Relaxed point defects in BeCdSi2As4 (I-4)

Each is one defect in a periodic cell, named by the atoms that it adds and removes. Nearby atoms may have rearranged, and its site needn't be the most stable one. Unless it was free, the lattice is the bulk crystal's, which may come from another functional.

Ni in place of one Si atom (As24Be6Cd6NiSi11, charge -2, atomic moments summing to 1.6 μB), loosely relaxed in r2SCAN:
48
Lattice="2.7971 -8.3914 -5.4631 2.7971 8.3914 -5.4631 8.3914 -2.7971 5.4631" pbc="T T T"
Be 5.6 -0.003 -10.881
Cd 5.527 -2.727 -8.142
Cd 5.649 2.717 -8.112
As 7.104 -4.244 -6.734
As 9.658 -1.363 -6.712
As 4.084 4.264 -6.7
As 3.966 -1.355 -6.625
As 7.234 1.339 -6.625
Ni 5.59 0.002 -5.644
Si 5.592 -5.588 -5.477
Be 8.341 -2.791 -5.429
Si 11.173 -0.047 -5.433
Be 2.82 2.804 -5.417
As 6.949 -7.133 -4.254
As 6.842 -1.511 -4.294
As 4.316 1.511 -4.302
As 4.249 -4.107 -4.189
As 9.822 -4.06 -4.233
As 9.864 1.518 -4.189
As 6.932 4.069 -4.21
As 4.286 7.142 -4.164
As 12.507 -1.565 -4.149
Si 5.638 -2.794 -2.77
Cd 8.334 -0.076 -2.795
Cd 2.852 0.058 -2.791
Si 5.53 2.792 -2.782
Si 5.632 -8.327 -2.694
Cd 8.387 -5.61 -2.74
Si 11.156 -2.868 -2.685
Si 11.202 2.791 -2.709
As 6.899 -4.11 -1.252
As 4.339 -1.463 -1.289
As 9.928 -1.43 -1.259
As 1.265 1.441 -1.255
As 6.858 1.475 -1.311
As 9.884 -7.105 -1.245
As 9.929 4.124 -1.234
Be 5.653 -5.556 -0.019
Be 11.147 -5.649 -0.017
Si 2.816 -2.774 0.01
Si 8.424 -2.783 -0.01
Be 5.613 0.009 -0.042
Si 8.356 2.796 -0.012
As 7.068 -1.265 1.239
As 9.727 -4.334 1.266
As 9.709 1.286 1.259
Cd 5.609 -2.803 2.73
Si 8.392 -0.007 2.741

Ni in place of one Si atom (As24Be6Cd6NiSi11), relaxed in r2SCAN:
48
Lattice="2.7971 -8.3914 -5.4631 2.7971 8.3914 -5.4631 8.3914 -2.7971 5.4631" pbc="T T T"
Si 8.374 -0.079 -8.205
Cd 5.715 -2.948 -8.109
As 7.139 1.313 -6.801
As 4.012 4.29 -6.801
As 9.649 -1.387 -6.719
As 4.103 -1.337 -6.73
As 7.278 -4.366 -6.551
Si 5.623 0.036 -5.509
Si 11.173 -0.015 -5.483
Si 5.614 -5.59 -5.392
Be 2.812 -2.765 -5.45
Be 8.405 -2.778 -5.363
As 6.748 3.876 -4.374
As 9.848 1.57 -4.266
As 4.431 1.724 -4.324
As 6.909 -7.163 -4.15
As 4.269 -4.021 -4.197
As 6.937 -1.453 -4.181
As 12.522 -1.526 -4.227
As 4.232 7.043 -4.22
As 9.883 -4.043 -4.14
Cd 2.788 -5.576 -2.76
Cd 2.95 0.167 -2.777
Cd 8.216 5.413 -2.8
Cd 8.405 -5.615 -2.723
Si 11.214 -2.766 -2.709
Si 5.607 -2.746 -2.725
Cd 8.294 0.193 -2.693
Ni 5.609 2.813 -2.698
As 6.878 -4.102 -1.28
As 9.896 -1.389 -1.291
As 9.876 4.129 -1.27
As 9.933 -7.061 -1.229
As 4.336 -1.431 -1.247
As 1.312 1.452 -1.226
As 6.739 1.582 -1.104
Be 5.587 -5.599 -0.108
Si 2.763 -2.811 -0.09
Be 11.183 0.035 -0.054
Si 8.393 -2.754 -0.014
Be 11.184 5.57 -0.012
Be 5.602 0.003 0.082
Si 8.391 2.798 0.073
As 9.77 -4.23 1.259
As 7.015 -1.335 1.314
As 9.731 1.229 1.299
Si 8.376 -5.528 2.677
Si 8.387 -0.038 2.777

Ni in place of one Si atom (As24Be6Cd6NiSi11, charge +2), relaxed in r2SCAN:
48
Lattice="2.7971 -8.3914 -5.4631 2.7971 8.3914 -5.4631 8.3914 -2.7971 5.4631" pbc="T T T"
Cd 5.578 -2.768 -8.172
Si 8.364 0.009 -8.194
Cd 5.595 2.761 -8.154
As 7.114 -4.227 -6.674
As 9.642 -1.329 -6.7
As 4.064 4.261 -6.712
As 4.108 -1.269 -6.589
As 7.083 1.257 -6.588
Si 5.601 -5.607 -5.468
Be 2.806 -2.826 -5.457
Be 8.437 -2.805 -5.453
Ni 5.601 0.002 -5.362
Be 8.373 2.823 -5.444
As 6.889 -1.541 -4.26
As 4.287 1.564 -4.318
As 6.919 -7.128 -4.197
As 4.26 -4.097 -4.192
As 9.873 -4.075 -4.185
As 12.559 -1.545 -4.227
As 9.852 1.51 -4.224
As 6.905 4.09 -4.217
As 4.243 7.127 -4.206
Cd 2.835 -0.004 -2.775
Si 5.553 2.822 -2.761
Cd 8.39 -5.604 -2.737
Si 5.606 -2.809 -2.729
Si 11.232 -2.809 -2.737
Cd 8.38 0.015 -2.724
As 9.934 -7.061 -1.267
As 9.935 -1.492 -1.259
As 4.344 -1.447 -1.263
As 1.291 1.467 -1.302
As 6.819 1.483 -1.256
As 9.935 4.13 -1.273
As 6.864 -4.16 -1.246
Si 8.409 -8.393 -0.011
Si 2.788 -2.771 -0.016
Si 8.387 -2.809 -0.013
Be 0.026 -0.001 -0.034
Be 5.589 0.006 0.002
Be 11.132 0.046 -0.024
Si 8.382 2.82 -0.043
As 9.743 -4.331 1.233
As 7.059 -1.267 1.224
As 9.705 1.303 1.257
Si 8.395 -5.597 2.701
Cd 5.609 -2.779 2.725
Si 8.391 0.002 2.705

Ni in place of one Si atom (As24Be6Cd6NiSi11, charge -4), relaxed in r2SCAN:
48
Lattice="2.7971 -8.3914 -5.4631 2.7971 8.3914 -5.4631 8.3914 -2.7971 5.4631" pbc="T T T"
Be 5.598 0.004 -10.872
Cd 5.485 -2.729 -8.138
Cd 5.704 2.706 -8.114
As 7.106 -4.221 -6.733
As 9.644 -1.355 -6.708
As 4.088 4.248 -6.709
As 4.06 -1.281 -6.606
As 7.162 1.279 -6.588
Si 5.597 -5.566 -5.479
Ni 5.589 0.016 -5.497
Be 8.328 -2.798 -5.391
Si 11.174 -0.042 -5.44
Be 2.813 2.808 -5.395
As 6.954 -7.142 -4.278
As 6.852 -1.51 -4.319
As 4.296 1.527 -4.342
As 4.258 -4.072 -4.201
As 9.827 -4.049 -4.25
As 9.853 1.501 -4.175
As 6.915 4.049 -4.211
As 4.29 7.142 -4.153
As 12.503 -1.552 -4.149
Cd 8.385 -5.603 -2.761
Si 5.699 -2.792 -2.779
Cd 8.333 -0.129 -2.784
Cd 2.874 0.08 -2.803
Si 5.468 2.783 -2.796
Si 5.609 -8.284 -2.671
Si 11.189 -2.897 -2.672
Si 11.215 2.783 -2.717
Cd 8.382 5.582 -2.731
As 4.353 -1.48 -1.306
As 1.261 1.445 -1.252
As 6.845 1.483 -1.347
As 9.894 -7.081 -1.245
As 6.875 -4.159 -1.227
As 9.957 -1.44 -1.247
As 9.935 4.119 -1.242
Be 11.206 -5.584 -0.055
Be 5.619 0.01 -0.064
Be 5.614 -5.617 -0.014
Si 2.814 -2.77 0.007
Si 8.423 -2.798 -0.029
Si 8.338 2.793 -0.022
As 7.059 -1.274 1.231
As 9.691 1.273 1.234
As 9.735 -4.325 1.26
Si 8.382 -0.004 2.737

Ni in place of one Si atom (As24Be6Cd6NiSi11, charge -3, atomic moments summing to 0.9 μB), loosely relaxed in r2SCAN:
48
Lattice="2.7971 -8.3914 -5.4631 2.7971 8.3914 -5.4631 8.3914 -2.7971 5.4631" pbc="T T T"
Be 5.607 -0.009 -10.871
Cd 5.508 -2.722 -8.129
Cd 5.679 2.706 -8.106
As 7.103 -4.25 -6.733
As 9.657 -1.379 -6.702
As 4.087 4.256 -6.706
As 4.016 -1.321 -6.601
As 7.198 1.306 -6.604
Si 5.592 -5.589 -5.476
Ni 5.604 -0.006 -5.519
Be 8.359 -2.847 -5.403
Si 11.177 -0.06 -5.432
Be 2.799 2.822 -5.408
As 6.948 -7.145 -4.255
As 6.883 -1.568 -4.323
As 4.286 1.544 -4.34
As 4.253 -4.102 -4.198
As 9.847 -4.078 -4.222
As 9.866 1.503 -4.187
As 6.932 4.056 -4.216
As 4.301 7.134 -4.154
As 12.509 -1.57 -4.139
Si 5.675 -2.81 -2.786
Cd 8.32 -0.1 -2.806
Cd 2.877 0.062 -2.809
Si 5.499 2.787 -2.804
Si 5.628 -8.319 -2.665
Cd 8.391 -5.619 -2.741
Si 11.173 -2.883 -2.657
Si 11.211 2.784 -2.714
Cd 8.401 5.577 -2.73
As 4.357 -1.478 -1.306
As 9.926 -1.428 -1.256
As 1.272 1.429 -1.257
As 6.846 1.476 -1.332
As 9.894 -7.109 -1.237
As 6.896 -4.135 -1.238
As 9.938 4.114 -1.236
Be 5.614 0.006 -0.05
Be 5.64 -5.592 -0.025
Be 11.178 -5.624 -0.039
Si 2.823 -2.777 0.003
Si 8.428 -2.796 -0.014
Si 8.352 2.785 -0.018
As 7.066 -1.278 1.238
As 9.738 -4.338 1.262
As 9.698 1.285 1.255
Si 8.393 -0.015 2.741

Ni in place of one Si atom (As24Be6Cd6NiSi11, charge -1, atomic moments summing to 0.7 μB), relaxed in r2SCAN:
48
Lattice="2.7971 -8.3914 -5.4631 2.7971 8.3914 -5.4631 8.3914 -2.7971 5.4631" pbc="T T T"
Si 8.368 -0.068 -8.175
Cd 5.591 2.797 -8.194
Cd 5.739 -2.966 -8.133
As 4.099 -1.389 -6.764
As 4.041 4.281 -6.754
As 9.667 -1.392 -6.72
As 7.128 1.307 -6.745
As 7.298 -4.385 -6.575
Be 2.808 -2.797 -5.463
Si 5.561 0.009 -5.496
Si 11.171 -0.023 -5.469
Be 2.81 8.354 -5.461
Si 5.627 -5.601 -5.409
Be 8.405 -2.791 -5.383
As 4.355 1.615 -4.289
As 6.818 3.952 -4.28
As 6.907 -7.176 -4.151
As 4.265 -4.051 -4.197
As 9.884 -4.062 -4.164
As 6.917 -1.484 -4.205
As 12.531 -1.539 -4.22
As 9.837 1.548 -4.245
As 4.267 7.042 -4.215
Cd 2.892 0.093 -2.81
Cd 8.298 5.471 -2.817
Cd 8.407 -5.622 -2.732
Si 5.601 -2.76 -2.728
Si 11.214 -2.797 -2.721
Cd 8.269 0.148 -2.701
Ni 5.579 2.77 -2.706
As 6.878 -4.118 -1.288
As 4.336 -1.421 -1.265
As 9.894 -1.425 -1.31
As 9.899 4.121 -1.267
As 9.933 -7.085 -1.241
As 1.314 1.434 -1.233
As 6.726 1.572 -1.129
Be 5.57 -5.549 -0.05
Si 2.839 -2.828 -0.047
Si 8.398 -2.784 -0.023
Be 11.205 -0.036 -0.043
Si 8.394 2.779 0.047
Be 5.606 0.002 0.062
As 9.748 -4.291 1.244
As 7.062 -1.313 1.285
As 9.754 1.219 1.271
Si 8.385 -5.572 2.699
Si 8.416 -0.04 2.76

Ni in place of one Si atom (As24Be6Cd6NiSi11, charge +1, atomic moments summing to 0.7 μB), relaxed in r2SCAN:
48
Lattice="2.7971 -8.3914 -5.4631 2.7971 8.3914 -5.4631 8.3914 -2.7971 5.4631" pbc="T T T"
Si 8.382 -0.052 -8.207
Cd 5.68 -2.898 -8.134
As 7.143 1.33 -6.778
As 4.024 4.274 -6.778
As 9.648 -1.369 -6.727
As 4.093 -1.33 -6.716
As 7.241 -4.339 -6.586
Be 2.813 -2.774 -5.451
Si 5.642 0.017 -5.503
Si 5.592 -5.594 -5.418
Be 8.421 -2.78 -5.388
As 4.43 1.695 -4.286
As 6.767 3.901 -4.332
As 6.911 -7.141 -4.175
As 4.264 -4.034 -4.198
As 9.879 -4.046 -4.16
As 6.943 -1.479 -4.176
As 12.523 -1.527 -4.231
As 9.856 1.557 -4.244
As 4.239 7.071 -4.216
Cd 2.789 -5.584 -2.755
Cd 2.902 0.133 -2.764
Cd 8.264 5.46 -2.779
Cd 8.399 -5.606 -2.728
Si 5.605 -2.772 -2.725
Si 11.215 -2.768 -2.72
Cd 8.33 0.137 -2.7
Ni 5.61 2.823 -2.69
As 6.873 -4.114 -1.266
As 4.33 -1.442 -1.261
As 9.913 -1.408 -1.263
As 9.896 4.129 -1.276
As 9.925 -7.048 -1.233
As 1.29 1.456 -1.243
As 6.753 1.56 -1.14
Be 5.606 -5.609 -0.076
Si 2.753 -2.8 -0.077
Si 8.384 -8.401 -0.021
Si 8.388 -2.764 -0.007
Be 11.177 0.04 -0.028
Be 11.18 5.579 -0.012
Be 5.571 -0.011 0.052
Si 8.402 2.811 0.051
As 9.765 -4.252 1.258
As 7.015 -1.312 1.293
As 9.723 1.24 1.298
Si 8.388 -5.546 2.688
Si 8.373 -0.02 2.769

B in place of one Si atom (As48BBe12Cd12Si23, charge -1), relaxed in r2SCAN:
96
Lattice="-8.3914 -8.3914 -5.4631 8.3914 -8.3914 -5.4631 5.5943 -5.5943 10.9261" pbc="T T T"
Cd -0.002 -13.988 -8.167
As 1.532 -15.454 -6.696
As -1.545 -12.521 -6.705
As 4.031 -12.534 -6.677
Si 5.585 -11.192 -5.459
Be -2.803 -8.401 -5.457
Be 2.793 -8.407 -5.461
Be 8.385 -8.393 -5.461
Si -0.013 -16.726 -5.391
Be -2.746 -13.997 -5.395
Be 2.737 -13.978 -5.386
Si 0.001 -11.257 -5.394
As 4.262 -15.262 -4.196
As 6.932 -12.708 -4.193
As -6.929 -9.658 -4.199
As -1.335 -9.662 -4.2
As 4.258 -9.666 -4.186
As -4.268 -7.123 -4.198
As 1.338 -7.122 -4.202
As 6.92 -7.131 -4.19
As -1.209 -15.126 -4.063
As 1.207 -12.842 -4.056
Cd 2.753 -11.238 -2.773
Cd 2.743 -16.739 -2.684
B 0.002 -13.99 -2.729
Si 5.59 -13.987 -2.732
Cd -2.741 -11.231 -2.679
Cd 8.379 -11.163 -2.692
Si -5.598 -8.394 -2.721
Si 0.003 -8.398 -2.735
Si 5.589 -8.395 -2.704
Cd -2.814 -5.581 -2.705
Cd 2.821 -5.586 -2.731
As 1.14 -15.198 -1.4
As -1.14 -12.784 -1.403
As 4.314 -18.254 -1.28
As 6.859 -15.329 -1.262
As 4.32 -12.653 -1.263
As -4.32 -9.737 -1.262
As 1.268 -9.731 -1.265
As -1.27 -7.067 -1.255
As 1.264 -4.13 -1.259
As 6.862 -9.694 -1.203
As 4.344 -7.044 -1.226
Be 0.01 -16.736 -0.073
Si -2.734 -13.987 -0.08
Si 2.735 -13.999 -0.076
Be -0.009 -11.25 -0.067
Be 5.578 -16.789 -0.007
Si 8.386 -14.002 0.003
Be 5.588 -11.195 0.011
Be 11.189 -11.189 0.004
Si -2.803 -8.399 0.001
Si 2.794 -8.397 -0.015
Be -0.002 -5.595 0.004
Si 2.794 -2.807 0.004
As 1.455 -18.032 1.221
As 4.089 -15.514 1.22
As -4.09 -12.47 1.206
As 1.474 -12.449 1.24
As -1.452 -9.949 1.218
As 7.049 -18.053 1.261
As 9.716 -15.531 1.271
As 7.053 -12.475 1.27
As 4.132 -9.91 1.263
As 9.722 -9.922 1.265
As 1.477 -6.859 1.255
As 4.134 -4.321 1.272
Si 2.79 -16.791 2.72
Cd 0.001 -13.979 2.712
Cd 5.573 -14.026 2.734
Cd 11.213 -13.972 2.698
Si -2.799 -11.193 2.702
Si 2.799 -11.191 2.727
Si 8.396 -11.201 2.732
Cd -0.007 -8.405 2.709
Cd 5.632 -8.34 2.681
Si 2.799 -5.595 2.737
Si 8.378 -16.795 2.751
As 1.519 -15.456 4.203
As 7.096 -15.488 4.239
As -1.543 -12.522 4.199
As 4.057 -12.531 4.21
As 9.666 -12.538 4.205
As 1.521 -9.864 4.206
As 7.113 -9.861 4.191
As 4.062 -6.937 4.205
As 1.521 -4.27 4.216
Si -0.011 -11.196 5.461
Si 5.597 -11.196 5.454
Si 11.19 -11.195 5.46
Be 2.796 -8.398 5.465
As 4.263 -9.666 6.724
As 6.934 -7.132 6.699
Si 5.597 -8.388 8.184
As 4.317 -7.063 9.666
